Relaxed structures from a DFT study of CH2C(O)CHC(CH2)O adsorbed on Rh(211)

They can include metastable forms and reference structures, such as a clean host or a free molecule. Learned potentials proposed many of the starting structures, and made any amorphous part.

A slab (C5H5O2Rh72), relaxed in rev-vdW-DF2 with the first 36 atoms held:
84
Lattice="10.4379 0 0 -2.0876 10.227 0 0 0 25" pbc="T T F"
Rh 9.394 0.852 6
Rh 7.307 2.557 6
Rh 5.219 4.261 6
Rh 3.131 5.966 6
Rh 1.044 7.67 6
Rh -1.044 9.375 6
Rh 3.479 0 6.778
Rh 1.392 1.704 6.778
Rh -0.696 3.409 6.778
Rh 7.654 5.114 6.778
Rh 5.567 6.818 6.778
Rh 3.479 8.523 6.778
Rh 5.915 0.852 7.556
Rh 3.827 2.557 7.556
Rh 1.74 4.261 7.556
Rh -0.348 5.966 7.556
Rh 8.002 7.67 7.556
Rh 5.915 9.375 7.556
Rh 0 0 8.334
Rh 8.35 1.704 8.334
Rh 6.263 3.409 8.334
Rh 4.175 5.114 8.334
Rh 2.088 6.818 8.334
Rh 0 8.523 8.334
Rh 2.436 0.852 9.112
Rh 0.348 2.557 9.112
Rh 8.698 4.261 9.112
Rh 6.611 5.966 9.112
Rh 4.523 7.67 9.112
Rh 2.436 9.375 9.112
Rh 6.959 0 9.89
Rh 4.871 1.704 9.89
Rh 2.783 3.409 9.89
Rh 0.696 5.114 9.89
Rh -1.392 6.818 9.89
Rh 6.959 8.523 9.89
Rh 9.386 0.844 10.642
Rh 7.292 2.55 10.642
Rh -1.051 9.36 10.646
Rh 5.207 4.251 10.654
Rh 3.124 5.955 10.66
Rh 1.039 7.658 10.654
Rh 1.362 1.691 11.418
Rh 9.721 3.385 11.432
Rh 7.646 5.084 11.421
Rh 5.553 6.796 11.403
Rh 3.464 8.5 11.397
Rh 1.375 10.204 11.394
Rh 5.917 0.839 12.19
Rh 3.815 2.563 12.174
Rh 1.719 4.256 12.2
Rh -0.337 5.946 12.199
Rh 8.012 7.665 12.178
Rh 5.914 9.376 12.174
Rh 8.32 1.697 12.952
Rh 6.249 3.412 13.022
Rh 4.174 5.125 13.042
Rh 2.087 6.814 13.042
Rh 0.016 8.514 13.032
Rh -2.077 10.21 12.991
Rh 2.441 0.826 13.682
Rh 6.595 5.976 13.699
Rh 4.528 7.691 13.705
Rh 2.44 9.366 13.701
Rh 0.307 2.475 13.787
Rh 8.658 4.261 13.787
Rh 4.826 1.673 14.405
Rh 2.793 3.346 14.415
Rh 9.015 6.829 14.411
Rh 6.979 8.536 14.447
Rh 6.949 0.011 14.472
Rh 0.698 5.079 14.455
C 9.267 0.835 15.945
C -0.259 1.986 15.864
C 8.415 3.874 15.869
O 7.985 1.003 15.955
H 7.614 3.143 15.991
C -0.665 3.388 16.003
C 7.7 9.706 16.062
H -1.652 9.629 16.19
H 0.736 1.787 16.279
O 0.285 4.261 16.286
H 8.251 4.831 16.378
H 7.128 9.125 16.809

A slab (C5H5O2Rh72), relaxed in rev-vdW-DF2 with the first 36 atoms held:
84
Lattice="10.4379 0 0 -2.0876 10.227 0 0 0 25" pbc="T T F"
Rh 9.394 0.852 6
Rh 7.307 2.557 6
Rh 5.219 4.261 6
Rh 3.131 5.966 6
Rh 1.044 7.67 6
Rh -1.044 9.375 6
Rh 3.479 0 6.778
Rh 1.392 1.704 6.778
Rh -0.696 3.409 6.778
Rh 7.654 5.114 6.778
Rh 5.567 6.818 6.778
Rh 3.479 8.523 6.778
Rh 5.915 0.852 7.556
Rh 3.827 2.557 7.556
Rh 1.74 4.261 7.556
Rh -0.348 5.966 7.556
Rh 8.002 7.67 7.556
Rh 5.915 9.375 7.556
Rh 0 0 8.334
Rh 8.35 1.704 8.334
Rh 6.263 3.409 8.334
Rh 4.175 5.114 8.334
Rh 2.088 6.818 8.334
Rh 0 8.523 8.334
Rh 2.436 0.852 9.112
Rh 0.348 2.557 9.112
Rh 8.698 4.261 9.112
Rh 6.611 5.966 9.112
Rh 4.523 7.67 9.112
Rh 2.436 9.375 9.112
Rh 6.959 0 9.89
Rh 4.871 1.704 9.89
Rh 2.783 3.409 9.89
Rh 0.696 5.114 9.89
Rh -1.392 6.818 9.89
Rh 6.959 8.523 9.89
Rh 9.38 0.845 10.642
Rh 1.036 7.656 10.646
Rh -1.052 9.366 10.641
Rh 7.295 2.546 10.654
Rh 5.212 4.25 10.66
Rh 3.126 5.954 10.654
Rh 1.371 1.681 11.432
Rh 9.733 3.38 11.421
Rh 7.64 5.092 11.403
Rh 5.551 6.795 11.397
Rh 3.463 8.499 11.394
Rh 1.362 10.213 11.418
Rh 5.903 0.859 12.174
Rh 3.807 2.552 12.2
Rh 1.75 4.241 12.198
Rh -0.339 5.961 12.178
Rh 8.002 7.671 12.175
Rh 5.917 9.361 12.19
Rh 8.336 1.708 13.022
Rh 6.261 3.42 13.042
Rh 4.174 5.11 13.042
Rh 2.103 6.81 13.032
Rh 0.01 8.506 12.991
Rh 8.319 10.22 12.952
Rh 8.682 4.272 13.699
Rh 6.615 5.987 13.705
Rh 4.527 7.662 13.701
Rh 2.441 9.349 13.682
Rh 2.394 0.772 13.787
Rh 0.306 2.556 13.787
Rh 4.881 1.642 14.415
Rh 0.664 5.125 14.41
Rh -1.372 6.832 14.448
Rh 4.825 10.196 14.405
Rh 2.786 3.375 14.455
Rh 6.948 8.534 14.472
C 1.825 0.287 15.862
C 0.058 2.172 15.87
C -1.172 9.362 15.944
H 9.696 1.44 15.991
C 1.417 1.689 16.004
O 7.983 9.527 15.955
C -0.649 8.006 16.061
H 0.436 7.93 16.188
H 2.82 0.09 16.279
O 2.366 2.563 16.287
H -0.107 3.13 16.378
H -1.221 7.425 16.808

A slab (C5H5O2Rh72), relaxed in rev-vdW-DF2 with the first 36 atoms held:
84
Lattice="10.4379 0 0 -2.0876 10.227 0 0 0 25" pbc="T T F"
Rh 9.394 0.852 6
Rh 7.307 2.557 6
Rh 5.219 4.261 6
Rh 3.131 5.966 6
Rh 1.044 7.67 6
Rh -1.044 9.375 6
Rh 3.479 0 6.778
Rh 1.392 1.704 6.778
Rh -0.696 3.409 6.778
Rh 7.654 5.114 6.778
Rh 5.567 6.818 6.778
Rh 3.479 8.523 6.778
Rh 5.915 0.852 7.556
Rh 3.827 2.557 7.556
Rh 1.74 4.261 7.556
Rh -0.348 5.966 7.556
Rh 8.002 7.67 7.556
Rh 5.915 9.375 7.556
Rh 0 0 8.334
Rh 8.35 1.704 8.334
Rh 6.263 3.409 8.334
Rh 4.175 5.114 8.334
Rh 2.088 6.818 8.334
Rh 0 8.523 8.334
Rh 2.436 0.852 9.112
Rh 0.348 2.557 9.112
Rh 8.698 4.261 9.112
Rh 6.611 5.966 9.112
Rh 4.523 7.67 9.112
Rh 2.436 9.375 9.112
Rh 6.959 0 9.89
Rh 4.871 1.704 9.89
Rh 2.783 3.409 9.89
Rh 0.696 5.114 9.89
Rh -1.392 6.818 9.89
Rh 6.959 8.523 9.89
Rh 9.39 0.84 10.64
Rh 7.295 2.55 10.639
Rh -1.048 9.36 10.646
Rh 5.205 4.251 10.653
Rh 3.122 5.956 10.66
Rh 1.036 7.659 10.655
Rh 1.368 1.691 11.418
Rh 9.729 3.383 11.431
Rh 7.644 5.088 11.409
Rh 5.55 6.798 11.401
Rh 3.463 8.501 11.397
Rh 1.376 10.206 11.399
Rh 5.914 0.848 12.188
Rh 3.821 2.559 12.181
Rh 1.728 4.257 12.204
Rh -0.345 5.932 12.206
Rh 8.009 7.663 12.173
Rh 5.909 9.379 12.186
Rh 8.344 1.693 12.94
Rh 6.238 3.42 13.008
Rh 4.162 5.114 13.038
Rh 2.088 6.811 13.045
Rh 0.009 8.509 13.033
Rh -2.07 10.211 13.01
Rh 2.455 0.811 13.677
Rh 6.59 5.967 13.689
Rh 4.519 7.694 13.706
Rh 2.466 9.363 13.704
Rh 0.321 2.518 13.794
Rh 8.636 4.222 13.774
Rh 4.846 1.664 14.412
Rh 8.992 6.811 14.411
Rh 6.947 8.474 14.411
Rh 7.029 0.079 14.489
Rh 2.779 3.326 14.471
Rh 0.665 5.137 14.464
C 8.152 3.478 15.725
C 8.834 2.193 15.827
O 8.171 1.083 15.919
C -0.138 2.097 15.875
H 7.067 3.383 15.858
H 0.219 1.087 16.104
C 0.788 3.182 16.235
H 8.611 4.263 16.338
O 0.389 4.425 16.361
C 2.191 2.882 16.462
H 2.43 1.845 16.726
H 2.713 3.638 17.062

A slab (C5H5O2Rh72), relaxed in rev-vdW-DF2 with the first 36 atoms held:
84
Lattice="10.4379 0 0 -2.0876 10.227 0 0 0 25" pbc="T T F"
Rh 9.394 0.852 6
Rh 7.307 2.557 6
Rh 5.219 4.261 6
Rh 3.131 5.966 6
Rh 1.044 7.67 6
Rh -1.044 9.375 6
Rh 3.479 0 6.778
Rh 1.392 1.704 6.778
Rh -0.696 3.409 6.778
Rh 7.654 5.114 6.778
Rh 5.567 6.818 6.778
Rh 3.479 8.523 6.778
Rh 5.915 0.852 7.556
Rh 3.827 2.557 7.556
Rh 1.74 4.261 7.556
Rh -0.348 5.966 7.556
Rh 8.002 7.67 7.556
Rh 5.915 9.375 7.556
Rh 0 0 8.334
Rh 8.35 1.704 8.334
Rh 6.263 3.409 8.334
Rh 4.175 5.114 8.334
Rh 2.088 6.818 8.334
Rh 0 8.523 8.334
Rh 2.436 0.852 9.112
Rh 0.348 2.557 9.112
Rh 8.698 4.261 9.112
Rh 6.611 5.966 9.112
Rh 4.523 7.67 9.112
Rh 2.436 9.375 9.112
Rh 6.959 0 9.89
Rh 4.871 1.704 9.89
Rh 2.783 3.409 9.89
Rh 0.696 5.114 9.89
Rh -1.392 6.818 9.89
Rh 6.959 8.523 9.89
Rh 9.382 0.843 10.647
Rh 1.035 7.656 10.65
Rh -1.054 9.368 10.645
Rh 7.296 2.546 10.658
Rh 5.213 4.25 10.66
Rh 3.122 5.948 10.652
Rh 1.38 1.677 11.414
Rh 9.729 3.387 11.398
Rh 7.638 5.092 11.397
Rh 5.551 6.797 11.397
Rh 3.449 8.503 11.417
Rh 1.377 10.204 11.404
Rh 5.892 0.836 12.194
Rh 3.823 2.542 12.196
Rh 1.758 4.24 12.204
Rh -0.344 5.965 12.185
Rh 8.01 7.669 12.183
Rh 5.905 9.375 12.175
Rh 10.413 0.009 13.015
Rh 8.34 1.71 13.03
Rh 6.26 3.409 13.039
Rh 4.172 5.091 13.038
Rh 2.101 6.792 13.01
Rh -0.014 8.517 12.978
Rh 2.412 0.819 13.741
Rh 0.305 2.565 13.683
Rh 8.686 4.281 13.706
Rh 6.616 5.961 13.705
Rh 4.535 7.641 13.689
Rh 2.439 9.322 13.753
Rh 0.656 5.089 14.416
Rh 6.918 8.49 14.41
Rh 4.882 10.179 14.413
Rh 4.892 1.656 14.453
Rh 2.731 3.393 14.48
Rh -1.372 6.87 14.477
O 1.696 8.701 15.623
C 2.15 0.228 15.789
C 0.459 9.036 15.793
H 1.102 0.42 16.044
C -0.522 7.99 16.101
C 3.045 1.337 16.186
O 2.485 2.526 16.312
C 4.453 1.21 16.48
H -0.034 7.142 16.61
H -1.403 8.364 16.642
H 4.823 0.22 16.754
H 4.858 2.053 17.052

A slab (C5H5O2Rh72), relaxed in rev-vdW-DF2 with the first 36 atoms held:
84
Lattice="10.4379 0 0 -2.0876 10.227 0 0 0 25" pbc="T T F"
Rh 9.394 0.852 6
Rh 7.307 2.557 6
Rh 5.219 4.261 6
Rh 3.131 5.966 6
Rh 1.044 7.67 6
Rh -1.044 9.375 6
Rh 3.479 0 6.778
Rh 1.392 1.704 6.778
Rh -0.696 3.409 6.778
Rh 7.654 5.114 6.778
Rh 5.567 6.818 6.778
Rh 3.479 8.523 6.778
Rh 5.915 0.852 7.556
Rh 3.827 2.557 7.556
Rh 1.74 4.261 7.556
Rh -0.348 5.966 7.556
Rh 8.002 7.67 7.556
Rh 5.915 9.375 7.556
Rh 0 0 8.334
Rh 8.35 1.704 8.334
Rh 6.263 3.409 8.334
Rh 4.175 5.114 8.334
Rh 2.088 6.818 8.334
Rh 0 8.523 8.334
Rh 2.436 0.852 9.112
Rh 0.348 2.557 9.112
Rh 8.698 4.261 9.112
Rh 6.611 5.966 9.112
Rh 4.523 7.67 9.112
Rh 2.436 9.375 9.112
Rh 6.959 0 9.89
Rh 4.871 1.704 9.89
Rh 2.783 3.409 9.89
Rh 0.696 5.114 9.89
Rh -1.392 6.818 9.89
Rh 6.959 8.523 9.89
Rh 5.214 4.244 10.643
Rh 3.122 5.957 10.639
Rh 1.033 7.664 10.63
Rh -1.062 9.364 10.646
Rh 9.38 0.843 10.654
Rh 7.301 2.544 10.651
Rh 1.374 1.679 11.402
Rh 9.723 3.386 11.403
Rh 7.636 5.091 11.399
Rh 5.544 6.799 11.42
Rh 3.461 8.5 11.438
Rh 1.377 10.199 11.418
Rh 5.898 0.832 12.186
Rh 3.832 2.559 12.181
Rh 1.74 4.261 12.174
Rh -0.35 5.965 12.171
Rh 8.009 7.662 12.197
Rh 5.896 9.349 12.189
Rh 10.429 0.005 13.035
Rh 8.348 1.702 13.041
Rh 6.276 3.404 13.039
Rh 4.187 5.086 12.972
Rh 2.069 6.816 12.952
Rh -0.018 8.535 12.968
Rh 2.433 0.873 13.702
Rh 0.35 2.548 13.705
Rh 8.698 4.273 13.7
Rh 6.633 5.963 13.7
Rh 4.48 7.607 13.777
Rh 2.382 9.344 13.825
Rh 4.861 1.677 14.417
Rh 0.695 5.098 14.419
Rh 6.921 8.506 14.417
Rh 4.857 10.205 14.418
Rh 2.787 3.416 14.463
Rh -1.369 6.836 14.478
O 3.942 6.749 15.655
C 3.024 5.897 15.924
C 1.056 7.619 15.898
O -0.235 7.733 15.949
C 1.861 8.825 15.866
C 1.594 6.251 15.965
C 3.378 4.503 16.19
H 1.284 9.689 16.223
H 2.846 8.716 16.334
H 4.451 4.355 16.358
H 1.008 5.635 16.677
H 2.738 4.006 16.936
